Relaxed structures from a DFT study of the reaction Cl* + H* → HCl(g) (recombinative desorption) at neighbouring atoms of two dimers in one row (Si-Cl and Si-H) on otherwise clean Si(001)-2×1, with one C atom just under the site

They can include metastable forms and reference structures, such as a clean host or a free molecule. Learned potentials proposed many of the starting structures, and made any amorphous part.

A slab (CClH33Si111), relaxed in r2SCAN+rVV10 with the first 64 atoms held:
146
Lattice="15.3748 0 0 0 15.3748 0 0 0 22.5" pbc="T T F"
H 1.922 0.789 6
H 5.766 0.789 6
H 9.609 0.789 6
H 13.453 0.789 6
H 1.922 3.055 6
H 5.766 3.055 6
H 9.609 3.055 6
H 13.453 3.055 6
H 1.922 4.633 6
H 5.766 4.633 6
H 9.609 4.633 6
H 13.453 4.633 6
H 1.922 6.899 6
H 5.766 6.899 6
H 9.609 6.899 6
H 13.453 6.899 6
H 1.922 8.476 6
H 5.766 8.476 6
H 9.609 8.476 6
H 13.453 8.476 6
H 1.922 10.742 6
H 5.766 10.742 6
H 9.609 10.742 6
H 13.453 10.742 6
H 1.922 12.32 6
H 5.766 12.32 6
H 9.609 12.32 6
H 13.453 12.32 6
H 1.922 14.586 6
H 5.766 14.586 6
H 9.609 14.586 6
H 13.453 14.586 6
Si 1.922 1.922 6.968
Si 5.766 1.922 6.968
Si 9.609 1.922 6.968
Si 13.453 1.922 6.968
Si 1.922 5.766 6.968
Si 5.766 5.766 6.968
Si 9.609 5.766 6.968
Si 13.453 5.766 6.968
Si 1.922 9.609 6.968
Si 5.766 9.609 6.968
Si 9.609 9.609 6.968
Si 13.453 9.609 6.968
Si 1.922 13.453 6.968
Si 5.766 13.453 6.968
Si 9.609 13.453 6.968
Si 13.453 13.453 6.968
Si 0 1.922 8.327
Si 3.844 1.922 8.327
Si 7.687 1.922 8.327
Si 11.531 1.922 8.327
Si 0 5.766 8.327
Si 3.844 5.766 8.327
Si 7.687 5.766 8.327
Si 11.531 5.766 8.327
Si 0 9.609 8.327
Si 3.844 9.609 8.327
Si 7.687 9.609 8.327
Si 11.531 9.609 8.327
Si 0 13.453 8.327
Si 3.844 13.453 8.327
Si 7.687 13.453 8.327
Si 11.531 13.453 8.327
Si 11.551 0.002 9.706
Si 15.322 0.002 9.699
Si 7.652 3.84 9.671
Si 15.351 3.844 9.67
Si 3.895 3.855 9.695
Si 11.575 3.854 9.679
Si 3.915 7.674 9.682
Si 7.646 7.698 9.651
Si 11.577 7.679 9.697
Si 15.361 7.685 9.697
Si 3.864 11.536 9.684
Si 7.649 11.528 9.699
Si 11.559 11.525 9.689
Si 15.317 11.531 9.678
Si 3.877 15.371 9.67
Si 7.643 15.371 9.673
Si 1.927 0 10.937
Si 1.925 3.856 10.945
Si 9.608 3.863 10.936
Si 1.97 7.683 10.947
Si 9.582 7.712 10.917
Si 1.893 11.536 10.938
Si 9.614 11.531 10.978
Si 9.575 15.362 10.966
Si 13.471 3.832 11.106
Si 5.811 7.665 11.134
Si 5.745 11.548 11.134
Si 13.44 11.532 11.141
Si 5.758 15.352 11.109
Si 13.435 0.007 11.178
Si 5.797 3.858 11.151
Si 13.472 7.694 11.152
Si 1.912 1.926 12.257
Si 9.575 1.943 12.261
Si 2.039 5.768 12.291
Si 9.49 5.807 12.251
Si 1.921 9.613 12.262
Si 9.575 9.578 12.293
Si 1.906 13.457 12.27
Si 9.572 13.452 12.311
Si 5.729 1.898 12.49
Si 13.512 5.739 12.504
Si 5.732 9.609 12.493
Si 13.43 1.958 12.571
Si 6.082 5.762 12.578
Si 13.452 9.614 12.568
Si 13.425 13.442 12.57
Si 5.766 13.461 12.559
C 7.887 5.76 13.457
Si 7.719 1.902 13.747
Si 11.439 5.667 13.688
Si 7.721 9.524 13.742
Si 3.732 1.807 13.774
Si 0.108 2.045 13.802
Si 11.364 2.084 13.797
Si 0.172 5.647 13.797
Si 3.939 5.87 13.82
Si 3.741 9.51 13.786
Si 0.119 9.712 13.81
Si 11.414 9.748 13.829
Si 0.09 13.338 13.809
Si 11.393 13.344 13.829
Si 7.786 13.464 13.825
Si 3.73 13.571 13.793
Si 8.528 4.094 14.209
Si 0.976 0 14.524
Si 10.525 0.021 14.514
Si 2.94 3.869 14.516
Si 8.27 7.329 14.539
Si 1.033 7.68 14.527
Si 10.658 7.661 14.483
Si 2.863 11.538 14.534
Si 8.397 11.452 15.015
Si 8.308 0.043 15.146
Si 10.684 3.959 15.141
Si 3.268 7.685 15.239
Si 3.2 0.008 15.251
Si 0.712 3.847 15.26
Si 0.64 11.527 15.264
Si 10.824 11.528 15.273
Cl 7.544 6.952 16.447
H 7.757 11.44 16.364

A slab (CH32Si111), relaxed in r2SCAN+rVV10 with the first 64 atoms held:
144
Lattice="15.3748 0 0 0 15.3748 0 0 0 22.5" pbc="T T F"
H 1.922 0.789 6
H 5.766 0.789 6
H 9.609 0.789 6
H 13.453 0.789 6
H 1.922 3.055 6
H 5.766 3.055 6
H 9.609 3.055 6
H 13.453 3.055 6
H 1.922 4.633 6
H 5.766 4.633 6
H 9.609 4.633 6
H 13.453 4.633 6
H 1.922 6.899 6
H 5.766 6.899 6
H 9.609 6.899 6
H 13.453 6.899 6
H 1.922 8.476 6
H 5.766 8.476 6
H 9.609 8.476 6
H 13.453 8.476 6
H 1.922 10.742 6
H 5.766 10.742 6
H 9.609 10.742 6
H 13.453 10.742 6
H 1.922 12.32 6
H 5.766 12.32 6
H 9.609 12.32 6
H 13.453 12.32 6
H 1.922 14.586 6
H 5.766 14.586 6
H 9.609 14.586 6
H 13.453 14.586 6
Si 1.922 1.922 6.968
Si 5.766 1.922 6.968
Si 9.609 1.922 6.968
Si 13.453 1.922 6.968
Si 1.922 5.766 6.968
Si 5.766 5.766 6.968
Si 9.609 5.766 6.968
Si 13.453 5.766 6.968
Si 1.922 9.609 6.968
Si 5.766 9.609 6.968
Si 9.609 9.609 6.968
Si 13.453 9.609 6.968
Si 1.922 13.453 6.968
Si 5.766 13.453 6.968
Si 9.609 13.453 6.968
Si 13.453 13.453 6.968
Si 0 1.922 8.327
Si 3.844 1.922 8.327
Si 7.687 1.922 8.327
Si 11.531 1.922 8.327
Si 0 5.766 8.327
Si 3.844 5.766 8.327
Si 7.687 5.766 8.327
Si 11.531 5.766 8.327
Si 0 9.609 8.327
Si 3.844 9.609 8.327
Si 7.687 9.609 8.327
Si 11.531 9.609 8.327
Si 0 13.453 8.327
Si 3.844 13.453 8.327
Si 7.687 13.453 8.327
Si 11.531 13.453 8.327
Si 11.554 0.002 9.701
Si 15.322 0.001 9.697
Si 7.656 3.836 9.672
Si 15.347 3.845 9.673
Si 3.897 3.855 9.699
Si 11.57 3.852 9.683
Si 3.92 7.674 9.685
Si 7.659 7.696 9.658
Si 11.573 7.68 9.7
Si 15.359 7.684 9.699
Si 3.862 11.535 9.685
Si 7.643 11.535 9.687
Si 11.559 11.53 9.685
Si 15.313 11.53 9.68
Si 3.873 15.371 9.667
Si 7.638 15.372 9.669
Si 1.925 0.001 10.937
Si 9.574 0.006 10.95
Si 1.923 3.857 10.945
Si 9.604 3.863 10.943
Si 1.971 7.68 10.946
Si 9.588 7.707 10.941
Si 1.89 11.534 10.939
Si 9.603 11.555 10.952
Si 13.465 3.835 11.112
Si 5.821 7.654 11.139
Si 5.749 11.545 11.133
Si 13.434 11.522 11.147
Si 5.753 15.357 11.103
Si 13.436 0.006 11.174
Si 5.804 3.855 11.154
Si 13.468 7.687 11.157
Si 1.913 1.926 12.257
Si 9.569 1.941 12.255
Si 2.041 5.767 12.293
Si 9.526 5.797 12.28
Si 1.917 9.61 12.261
Si 9.604 9.627 12.262
Si 1.905 13.456 12.267
Si 9.582 13.47 12.287
Si 5.734 1.894 12.495
Si 13.495 5.738 12.522
Si 5.726 9.604 12.492
Si 5.752 13.464 12.547
Si 13.432 1.952 12.567
Si 6.103 5.752 12.591
Si 13.435 9.604 12.578
Si 13.432 13.44 12.565
C 7.907 5.727 13.47
Si 11.426 5.656 13.711
Si 7.726 9.472 13.727
Si 3.733 1.806 13.772
Si 7.724 1.887 13.757
Si 0.108 2.044 13.801
Si 11.367 2.058 13.789
Si 0.169 5.646 13.796
Si 3.947 5.865 13.818
Si 3.737 9.503 13.788
Si 0.112 9.701 13.808
Si 11.374 9.676 13.809
Si 0.092 13.337 13.81
Si 11.397 13.354 13.819
Si 3.724 13.572 13.794
Si 7.769 13.564 13.817
Si 8.555 4.054 14.184
Si 0.976 0 14.526
Si 10.511 0.021 14.52
Si 2.942 3.868 14.515
Si 8.384 7.322 14.509
Si 1.034 7.674 14.531
Si 2.863 11.534 14.531
Si 8.644 11.488 14.549
Si 10.692 7.609 14.699
Si 10.693 3.92 15.134
Si 8.291 0.067 15.233
Si 3.272 7.678 15.241
Si 10.858 11.512 15.228
Si 3.2 0.009 15.253
Si 0.713 3.846 15.259
Si 0.641 11.52 15.258

A slab (CH32Si111), relaxed in r2SCAN+rVV10 with the first 64 atoms held:
144
Lattice="15.3748 0 0 0 15.3748 0 0 0 22.5" pbc="T T F"
H 1.922 0.789 6
H 5.766 0.789 6
H 9.609 0.789 6
H 13.453 0.789 6
H 1.922 3.055 6
H 5.766 3.055 6
H 9.609 3.055 6
H 13.453 3.055 6
H 1.922 4.633 6
H 5.766 4.633 6
H 9.609 4.633 6
H 13.453 4.633 6
H 1.922 6.899 6
H 5.766 6.899 6
H 9.609 6.899 6
H 13.453 6.899 6
H 1.922 8.476 6
H 5.766 8.476 6
H 9.609 8.476 6
H 13.453 8.476 6
H 1.922 10.742 6
H 5.766 10.742 6
H 9.609 10.742 6
H 13.453 10.742 6
H 1.922 12.32 6
H 5.766 12.32 6
H 9.609 12.32 6
H 13.453 12.32 6
H 1.922 14.586 6
H 5.766 14.586 6
H 9.609 14.586 6
H 13.453 14.586 6
Si 1.922 1.922 6.968
Si 5.766 1.922 6.968
Si 9.609 1.922 6.968
Si 13.453 1.922 6.968
Si 1.922 5.766 6.968
Si 5.766 5.766 6.968
Si 9.609 5.766 6.968
Si 13.453 5.766 6.968
Si 1.922 9.609 6.968
Si 5.766 9.609 6.968
Si 9.609 9.609 6.968
Si 13.453 9.609 6.968
Si 1.922 13.453 6.968
Si 5.766 13.453 6.968
Si 9.609 13.453 6.968
Si 13.453 13.453 6.968
Si 0 1.922 8.327
Si 3.844 1.922 8.327
Si 7.687 1.922 8.327
Si 11.531 1.922 8.327
Si 0 5.766 8.327
Si 3.844 5.766 8.327
Si 7.687 5.766 8.327
Si 11.531 5.766 8.327
Si 0 9.609 8.327
Si 3.844 9.609 8.327
Si 7.687 9.609 8.327
Si 11.531 9.609 8.327
Si 0 13.453 8.327
Si 3.844 13.453 8.327
Si 7.687 13.453 8.327
Si 11.531 13.453 8.327
Si 3.9 0 9.675
Si 11.597 0 9.683
Si 15.349 0.001 9.69
Si 7.618 3.834 9.66
Si 15.323 3.847 9.684
Si 3.883 3.86 9.699
Si 11.537 3.85 9.699
Si 0.003 7.685 9.688
Si 3.926 7.679 9.684
Si 7.681 7.691 9.669
Si 11.596 7.678 9.688
Si 3.844 11.537 9.678
Si 7.617 11.533 9.677
Si 11.536 11.526 9.694
Si 15.293 11.53 9.688
Si 7.671 15.373 9.68
Si 1.948 0.006 10.936
Si 9.542 3.796 10.939
Si 1.909 3.863 10.945
Si 9.631 7.616 10.944
Si 1.979 7.686 10.947
Si 1.877 11.539 10.938
Si 9.561 11.494 10.949
Si 9.641 15.336 10.933
Si 5.787 0.008 11.121
Si 13.431 3.841 11.136
Si 5.826 7.684 11.136
Si 13.494 7.693 11.132
Si 5.722 11.56 11.118
Si 13.473 0.006 11.158
Si 5.783 3.888 11.159
Si 13.407 11.522 11.165
Si 1.925 1.932 12.256
Si 9.595 1.869 12.268
Si 9.448 5.688 12.303
Si 2.03 5.773 12.295
Si 9.572 9.549 12.258
Si 1.91 9.617 12.261
Si 9.598 13.418 12.268
Si 1.911 13.462 12.267
Si 5.753 1.934 12.508
Si 13.482 5.771 12.521
Si 5.728 9.635 12.492
Si 5.754 13.474 12.538
Si 13.446 1.937 12.572
Si 6.092 5.805 12.596
Si 13.427 9.586 12.578
Si 13.435 13.454 12.568
C 7.872 5.844 13.48
Si 11.41 5.85 13.727
Si 3.744 1.833 13.776
Si 11.399 1.82 13.819
Si 0.122 2.043 13.802
Si 7.74 2.188 13.768
Si 0.158 5.663 13.799
Si 3.937 5.886 13.821
Si 3.734 9.525 13.781
Si 11.359 9.454 13.805
Si 0.105 9.706 13.81
Si 7.716 9.673 13.758
Si 0.098 13.351 13.811
Si 7.786 13.425 13.78
Si 3.732 13.584 13.797
Si 11.397 13.563 13.817
Si 8.511 7.494 14.221
Si 1.001 0.007 14.529
Si 8.644 0.161 14.537
Si 2.934 3.89 14.519
Si 10.489 3.888 14.464
Si 1.036 7.686 14.535
Si 10.51 11.515 14.518
Si 2.854 11.551 14.53
Si 8.169 4.328 14.829
Si 10.67 7.586 15.165
Si 3.272 7.7 15.24
Si 8.29 11.524 15.193
Si 3.225 0.025 15.255
Si 10.867 0.018 15.276
Si 0.701 3.857 15.255
Si 0.632 11.531 15.261

A slab (CH32Si111), relaxed in r2SCAN+rVV10 with the first 64 atoms held:
144
Lattice="15.3748 0 0 0 15.3748 0 0 0 22.5" pbc="T T F"
H 1.922 0.789 6
H 5.766 0.789 6
H 9.609 0.789 6
H 13.453 0.789 6
H 1.922 3.055 6
H 5.766 3.055 6
H 9.609 3.055 6
H 13.453 3.055 6
H 1.922 4.633 6
H 5.766 4.633 6
H 9.609 4.633 6
H 13.453 4.633 6
H 1.922 6.899 6
H 5.766 6.899 6
H 9.609 6.899 6
H 13.453 6.899 6
H 1.922 8.476 6
H 5.766 8.476 6
H 9.609 8.476 6
H 13.453 8.476 6
H 1.922 10.742 6
H 5.766 10.742 6
H 9.609 10.742 6
H 13.453 10.742 6
H 1.922 12.32 6
H 5.766 12.32 6
H 9.609 12.32 6
H 13.453 12.32 6
H 1.922 14.586 6
H 5.766 14.586 6
H 9.609 14.586 6
H 13.453 14.586 6
Si 1.922 1.922 6.968
Si 5.766 1.922 6.968
Si 9.609 1.922 6.968
Si 13.453 1.922 6.968
Si 1.922 5.766 6.968
Si 5.766 5.766 6.968
Si 9.609 5.766 6.968
Si 13.453 5.766 6.968
Si 1.922 9.609 6.968
Si 5.766 9.609 6.968
Si 9.609 9.609 6.968
Si 13.453 9.609 6.968
Si 1.922 13.453 6.968
Si 5.766 13.453 6.968
Si 9.609 13.453 6.968
Si 13.453 13.453 6.968
Si 0 1.922 8.327
Si 3.844 1.922 8.327
Si 7.687 1.922 8.327
Si 11.531 1.922 8.327
Si 0 5.766 8.327
Si 3.844 5.766 8.327
Si 7.687 5.766 8.327
Si 11.531 5.766 8.327
Si 0 9.609 8.327
Si 3.844 9.609 8.327
Si 7.687 9.609 8.327
Si 11.531 9.609 8.327
Si 0 13.453 8.327
Si 3.844 13.453 8.327
Si 7.687 13.453 8.327
Si 11.531 13.453 8.327
Si 11.535 0.005 9.693
Si 15.294 0.001 9.688
Si 0.003 3.846 9.688
Si 7.682 3.84 9.67
Si 3.926 3.852 9.684
Si 11.597 3.853 9.688
Si 3.884 7.671 9.7
Si 7.617 7.697 9.661
Si 11.536 7.681 9.699
Si 15.324 7.684 9.684
Si 3.9 11.53 9.675
Si 7.67 11.534 9.68
Si 11.596 11.531 9.682
Si 15.35 11.53 9.689
Si 3.845 15.369 9.678
Si 7.617 15.373 9.678
Si 1.979 3.846 10.947
Si 9.633 3.92 10.945
Si 1.909 7.669 10.945
Si 9.541 7.739 10.94
Si 1.947 11.526 10.938
Si 9.64 11.573 10.932
Si 1.878 15.366 10.937
Si 9.56 0.039 10.95
Si 5.827 3.846 11.138
Si 13.494 3.839 11.132
Si 13.431 7.689 11.135
Si 5.787 11.523 11.123
Si 5.723 15.344 11.12
Si 13.407 0.009 11.163
Si 5.783 7.643 11.161
Si 13.473 11.525 11.156
Si 1.911 1.915 12.258
Si 9.575 1.987 12.258
Si 2.031 5.758 12.296
Si 9.45 5.847 12.306
Si 1.923 9.6 12.256
Si 9.594 9.667 12.266
Si 1.91 13.445 12.269
Si 9.599 13.489 12.269
Si 5.729 1.895 12.495
Si 13.482 5.76 12.52
Si 5.753 9.596 12.51
Si 5.754 13.43 12.542
Si 13.427 1.945 12.575
Si 6.094 5.725 12.597
Si 13.446 9.592 12.569
Si 13.435 13.451 12.563
C 7.874 5.684 13.481
Si 11.413 5.677 13.733
Si 0.105 1.823 13.806
Si 7.718 1.857 13.759
Si 3.731 2.003 13.781
Si 11.362 2.075 13.806
Si 3.938 5.646 13.824
Si 0.157 5.867 13.799
Si 7.742 9.336 13.77
Si 0.119 9.486 13.802
Si 3.741 9.698 13.776
Si 11.398 9.708 13.813
Si 3.73 13.324 13.8
Si 11.4 13.34 13.816
Si 7.787 13.472 13.781
Si 0.096 13.554 13.81
Si 8.519 4.035 14.218
Si 10.523 0.013 14.523
Si 1.03 3.843 14.535
Si 2.932 7.641 14.52
Si 10.489 7.639 14.462
Si 8.649 11.362 14.539
Si 0.989 11.523 14.535
Si 2.848 15.354 14.532
Si 8.169 7.198 14.837
Si 8.3 0.002 15.184
Si 3.266 3.83 15.236
Si 10.676 3.942 15.173
Si 0.624 0 15.258
Si 0.699 7.672 15.255
Si 3.216 11.504 15.251
Si 10.875 11.508 15.273

A slab (CClH35Si111), relaxed in r2SCAN+rVV10 with the first 64 atoms held:
148
Lattice="15.3748 0 0 0 15.3748 0 0 0 22.5" pbc="T T F"
H 1.922 0.789 6
H 5.766 0.789 6
H 9.609 0.789 6
H 13.453 0.789 6
H 1.922 3.055 6
H 5.766 3.055 6
H 9.609 3.055 6
H 13.453 3.055 6
H 1.922 4.633 6
H 5.766 4.633 6
H 9.609 4.633 6
H 13.453 4.633 6
H 1.922 6.899 6
H 5.766 6.899 6
H 9.609 6.899 6
H 13.453 6.899 6
H 1.922 8.476 6
H 5.766 8.476 6
H 9.609 8.476 6
H 13.453 8.476 6
H 1.922 10.742 6
H 5.766 10.742 6
H 9.609 10.742 6
H 13.453 10.742 6
H 1.922 12.32 6
H 5.766 12.32 6
H 9.609 12.32 6
H 13.453 12.32 6
H 1.922 14.586 6
H 5.766 14.586 6
H 9.609 14.586 6
H 13.453 14.586 6
Si 1.922 1.922 6.968
Si 5.766 1.922 6.968
Si 9.609 1.922 6.968
Si 13.453 1.922 6.968
Si 1.922 5.766 6.968
Si 5.766 5.766 6.968
Si 9.609 5.766 6.968
Si 13.453 5.766 6.968
Si 1.922 9.609 6.968
Si 5.766 9.609 6.968
Si 9.609 9.609 6.968
Si 13.453 9.609 6.968
Si 1.922 13.453 6.968
Si 5.766 13.453 6.968
Si 9.609 13.453 6.968
Si 13.453 13.453 6.968
Si 0 1.922 8.327
Si 3.844 1.922 8.327
Si 7.687 1.922 8.327
Si 11.531 1.922 8.327
Si 0 5.766 8.327
Si 3.844 5.766 8.327
Si 7.687 5.766 8.327
Si 11.531 5.766 8.327
Si 0 9.609 8.327
Si 3.844 9.609 8.327
Si 7.687 9.609 8.327
Si 11.531 9.609 8.327
Si 0 13.453 8.327
Si 3.844 13.453 8.327
Si 7.687 13.453 8.327
Si 11.531 13.453 8.327
Si 11.551 0.001 9.705
Si 15.324 0.003 9.697
Si 7.655 3.836 9.673
Si 15.345 3.846 9.678
Si 3.897 3.856 9.701
Si 11.574 3.853 9.681
Si 3.92 7.673 9.684
Si 7.656 7.698 9.655
Si 11.581 7.679 9.695
Si 15.365 7.683 9.697
Si 3.86 11.535 9.683
Si 7.635 11.533 9.684
Si 11.555 11.528 9.683
Si 15.311 11.529 9.68
Si 3.877 15.371 9.67
Si 7.645 15.371 9.675
Si 1.927 0.002 10.937
Si 1.924 3.859 10.948
Si 9.607 3.864 10.937
Si 1.975 7.68 10.95
Si 9.593 7.705 10.924
Si 1.889 11.534 10.937
Si 9.595 11.533 10.944
Si 9.579 15.369 10.971
Si 13.461 3.842 11.121
Si 5.82 7.66 11.136
Si 13.476 7.682 11.148
Si 5.742 11.544 11.132
Si 13.429 11.518 11.144
Si 5.758 15.357 11.109
Si 13.437 0.013 11.172
Si 5.805 3.862 11.158
Si 9.583 9.609 12.249
Si 1.913 1.927 12.257
Si 9.575 1.945 12.27
Si 2.042 5.769 12.3
Si 9.525 5.793 12.256
Si 1.918 9.612 12.263
Si 9.558 13.441 12.286
Si 1.904 13.456 12.265
Si 5.734 1.9 12.496
Si 13.479 5.746 12.531
Si 5.737 9.604 12.491
Si 5.755 13.462 12.55
Si 13.427 1.958 12.576
Si 6.111 5.765 12.591
Si 13.435 9.595 12.567
Si 13.44 13.441 12.553
C 7.925 5.765 13.464
Si 11.394 5.707 13.712
Si 7.746 9.492 13.714
Si 3.733 1.811 13.773
Si 7.723 1.917 13.76
Si 0.107 2.044 13.802
Si 11.366 2.089 13.817
Si 0.161 5.652 13.796
Si 3.954 5.868 13.826
Si 3.744 9.509 13.785
Si 11.363 9.576 13.778
Si 0.109 9.701 13.804
Si 0.093 13.337 13.809
Si 11.397 13.401 13.787
Si 7.777 13.484 13.817
Si 3.723 13.571 13.791
Si 8.557 4.098 14.22
Si 0.974 0.001 14.527
Si 10.488 0.049 14.53
Si 2.948 3.874 14.522
Si 1.031 7.676 14.529
Si 2.858 11.534 14.528
Si 8.304 7.317 14.585
Si 10.698 7.593 14.896
Si 8.324 11.449 14.983
Si 10.728 11.487 15.009
Si 10.702 3.962 15.148
Si 3.199 0.009 15.247
Si 8.278 0.048 15.169
Si 3.268 7.685 15.234
Si 0.715 3.851 15.25
Si 0.635 11.519 15.258
Cl 7.332 6.983 16.396
H 11.013 7.584 16.354
H 7.8 11.435 16.38
H 11.269 11.498 16.398

A slab (CClH33Si111), relaxed in r2SCAN+rVV10 with the first 64 atoms held:
146
Lattice="15.3748 0 0 0 15.3748 0 0 0 22.5" pbc="T T F"
H 1.922 0.789 6
H 5.766 0.789 6
H 9.609 0.789 6
H 13.453 0.789 6
H 1.922 3.055 6
H 5.766 3.055 6
H 9.609 3.055 6
H 13.453 3.055 6
H 1.922 4.633 6
H 5.766 4.633 6
H 9.609 4.633 6
H 13.453 4.633 6
H 1.922 6.899 6
H 5.766 6.899 6
H 9.609 6.899 6
H 13.453 6.899 6
H 1.922 8.476 6
H 5.766 8.476 6
H 9.609 8.476 6
H 13.453 8.476 6
H 1.922 10.742 6
H 5.766 10.742 6
H 9.609 10.742 6
H 13.453 10.742 6
H 1.922 12.32 6
H 5.766 12.32 6
H 9.609 12.32 6
H 13.453 12.32 6
H 1.922 14.586 6
H 5.766 14.586 6
H 9.609 14.586 6
H 13.453 14.586 6
Si 1.922 1.922 6.968
Si 5.766 1.922 6.968
Si 9.609 1.922 6.968
Si 13.453 1.922 6.968
Si 1.922 5.766 6.968
Si 5.766 5.766 6.968
Si 9.609 5.766 6.968
Si 13.453 5.766 6.968
Si 1.922 9.609 6.968
Si 5.766 9.609 6.968
Si 9.609 9.609 6.968
Si 13.453 9.609 6.968
Si 1.922 13.453 6.968
Si 5.766 13.453 6.968
Si 9.609 13.453 6.968
Si 13.453 13.453 6.968
Si 0 1.922 8.327
Si 3.844 1.922 8.327
Si 7.687 1.922 8.327
Si 11.531 1.922 8.327
Si 0 5.766 8.327
Si 3.844 5.766 8.327
Si 7.687 5.766 8.327
Si 11.531 5.766 8.327
Si 0 9.609 8.327
Si 3.844 9.609 8.327
Si 7.687 9.609 8.327
Si 11.531 9.609 8.327
Si 0 13.453 8.327
Si 3.844 13.453 8.327
Si 7.687 13.453 8.327
Si 11.531 13.453 8.327
Si 11.551 0.001 9.705
Si 15.326 0.003 9.695
Si 7.655 3.838 9.673
Si 15.345 3.846 9.676
Si 3.895 3.855 9.699
Si 11.571 3.853 9.683
Si 3.921 7.673 9.683
Si 7.66 7.699 9.658
Si 11.58 7.679 9.697
Si 15.367 7.683 9.696
Si 3.862 11.535 9.683
Si 7.638 11.534 9.687
Si 11.553 11.528 9.685
Si 15.314 11.53 9.679
Si 3.876 15.371 9.668
Si 7.642 15.37 9.673
Si 1.927 0.002 10.937
Si 1.923 3.859 10.947
Si 9.605 3.868 10.944
Si 1.976 7.68 10.949
Si 9.596 7.709 10.935
Si 1.891 11.533 10.936
Si 9.597 11.539 10.954
Si 9.576 15.372 10.966
Si 13.462 3.839 11.118
Si 5.819 7.658 11.135
Si 13.478 7.68 11.147
Si 5.742 11.544 11.132
Si 13.432 11.52 11.14
Si 5.755 15.356 11.107
Si 13.439 0.014 11.168
Si 5.801 3.86 11.155
Si 1.911 1.927 12.257
Si 9.568 1.945 12.265
Si 2.042 5.768 12.299
Si 9.519 5.8 12.271
Si 1.922 9.612 12.261
Si 9.575 9.614 12.266
Si 9.554 13.449 12.292
Si 1.906 13.455 12.264
Si 5.73 1.898 12.495
Si 13.487 5.743 12.527
Si 5.733 9.602 12.491
Si 13.45 13.443 12.548
Si 5.753 13.464 12.549
Si 13.43 1.955 12.572
Si 6.103 5.761 12.589
Si 13.452 9.597 12.561
C 7.911 5.755 13.461
Si 11.41 5.695 13.715
Si 7.733 9.493 13.724
Si 3.73 1.81 13.774
Si 7.718 1.906 13.759
Si 0.108 2.046 13.804
Si 11.365 2.077 13.802
Si 0.165 5.647 13.798
Si 3.951 5.868 13.826
Si 3.743 9.505 13.787
Si 11.391 9.582 13.778
Si 0.118 9.702 13.806
Si 0.099 13.336 13.809
Si 11.412 13.41 13.786
Si 7.771 13.491 13.819
Si 3.723 13.571 13.792
Si 8.545 4.086 14.207
Si 0.976 0.003 14.527
Si 10.483 0.045 14.527
Si 2.942 3.873 14.52
Si 1.036 7.673 14.529
Si 2.86 11.533 14.528
Si 8.294 7.312 14.573
Si 10.678 7.594 14.819
Si 10.709 11.495 14.944
Si 8.311 11.454 14.98
Si 10.691 3.945 15.129
Si 8.271 0.047 15.185
Si 3.27 7.683 15.243
Si 3.2 0.009 15.252
Si 0.711 3.849 15.261
Si 0.637 11.52 15.263
Cl 7.336 6.966 16.388
H 7.805 11.445 16.383
